Relaxed structures: Pnma GeS(100) on Fm-3m PbS(111)

2 cells of GeS(100) on 2 of PbS(111), with [001] along [10-1]; the film is strained by +1.1% and −4.7% in the plane and +0.8% along its normal. The learned potential PET-MAD placed the film on the substrate, for up to three pairs of terminations. DFT then relaxed up to 6 Å on each side of the interface, with the rest of the substrate held and the rest of the film rigid, and the same atoms of each slab alone.

The interface (20 Ge, 14 Pb and 34 S atoms), relaxed in r2SCAN+rVV10:
68
Lattice="4.2033 0 0 0 7.2804 0 0 0 64" pbc="T T F"
Pb 2.106 6.238 6.887
S 0.001 5.035 8.199
S 2.097 1.086 8.406
Pb 4.2 0.047 10.039
Pb 2.106 3.638 10.045
S 0.001 2.513 11.712
S 2.101 5.988 11.808
Pb 2.102 1.213 13.491
Pb 0 4.854 13.491
S 0 0 15.207
S 2.102 3.64 15.207
Pb 0 2.427 16.923
Pb 2.102 6.067 16.923
S 2.102 1.213 18.639
S 0 4.854 18.639
Pb 0 0 20.355
Pb 2.102 3.64 20.355
S 0 2.427 22.071
S 2.102 6.067 22.071
Pb 2.102 1.213 23.787
Pb 0 4.854 23.787
S 2.098 3.698 25.469
S 4.201 7.226 25.543
Pb 4.195 2.354 27.244
Pb 2.091 6.071 27.201
S 2.094 1.267 28.87
S 4.196 4.764 29.026
Pb 2.072 3.497 30.289
Ge 2.895 5.404 33.024
Ge 2.889 1.722 33.051
S 0.274 3.562 33.302
S 0.302 7.208 33.289
S 2.389 1.746 35.406
S 2.391 5.386 35.388
Ge 0.798 3.569 35.678
Ge 0.788 7.204 35.667
Ge 4.039 1.741 38.351
Ge 4.039 5.381 38.351
S 2.448 3.565 38.633
S 2.448 7.205 38.633
S 0.349 1.746 40.737
S 0.349 5.386 40.737
Ge 1.936 3.561 41.021
Ge 1.936 7.201 41.021
Ge 2.917 1.794 43.652
Ge 2.917 5.434 43.652
S 0.301 3.609 43.936
S 0.301 7.249 43.936
S 2.407 1.788 46.034
S 2.407 5.428 46.034
Ge 0.819 3.612 46.32
Ge 0.819 7.252 46.32
Ge 4.039 1.741 48.958
Ge 4.039 5.381 48.958
S 2.448 3.565 49.24
S 2.448 7.205 49.24
S 0.349 1.746 51.344
S 0.349 5.386 51.344
Ge 1.936 3.561 51.628
Ge 1.936 7.201 51.628
Ge 2.824 1.764 54.386
Ge 2.824 5.404 54.386
S 0.216 3.581 54.666
S 0.216 7.221 54.666
S 2.306 1.759 56.735
S 2.306 5.399 56.735
Ge 0.709 3.577 57.025
Ge 0.709 7.217 57.025

The strained slab of Pnma GeS(100) alone (20 Ge and 20 S atoms), relaxed in r2SCAN+rVV10:
40
Lattice="4.2033 0 0 0 7.2804 0 0 0 38.4" pbc="T T F"
Ge 2.882 1.755 7.207
Ge 2.882 5.395 7.208
S 0.275 3.575 7.488
S 0.275 7.215 7.488
S 2.385 1.756 9.556
S 2.388 5.395 9.557
Ge 0.79 3.576 9.845
Ge 0.79 7.214 9.844
Ge 4.095 1.74 12.561
Ge 4.095 5.38 12.561
S 2.504 3.564 12.843
S 2.504 7.204 12.843
S 0.404 1.745 14.947
S 0.404 5.385 14.947
Ge 1.992 3.56 15.231
Ge 1.992 7.2 15.231
Ge 2.973 1.793 17.862
Ge 2.973 5.433 17.862
S 0.357 3.608 18.146
S 0.357 7.248 18.146
S 2.462 1.787 20.244
S 2.462 5.427 20.244
Ge 0.874 3.611 20.53
Ge 0.874 7.251 20.53
Ge 4.095 1.74 23.168
Ge 4.095 5.38 23.168
S 2.504 3.564 23.451
S 2.504 7.204 23.451
S 0.404 1.745 25.555
S 0.404 5.385 25.555
Ge 1.992 3.56 25.838
Ge 1.992 7.2 25.838
Ge 2.88 1.763 28.596
Ge 2.88 5.403 28.596
S 0.271 3.58 28.877
S 0.271 7.22 28.877
S 2.361 1.758 30.945
S 2.361 5.398 30.945
Ge 0.765 3.576 31.235
Ge 0.765 7.216 31.235
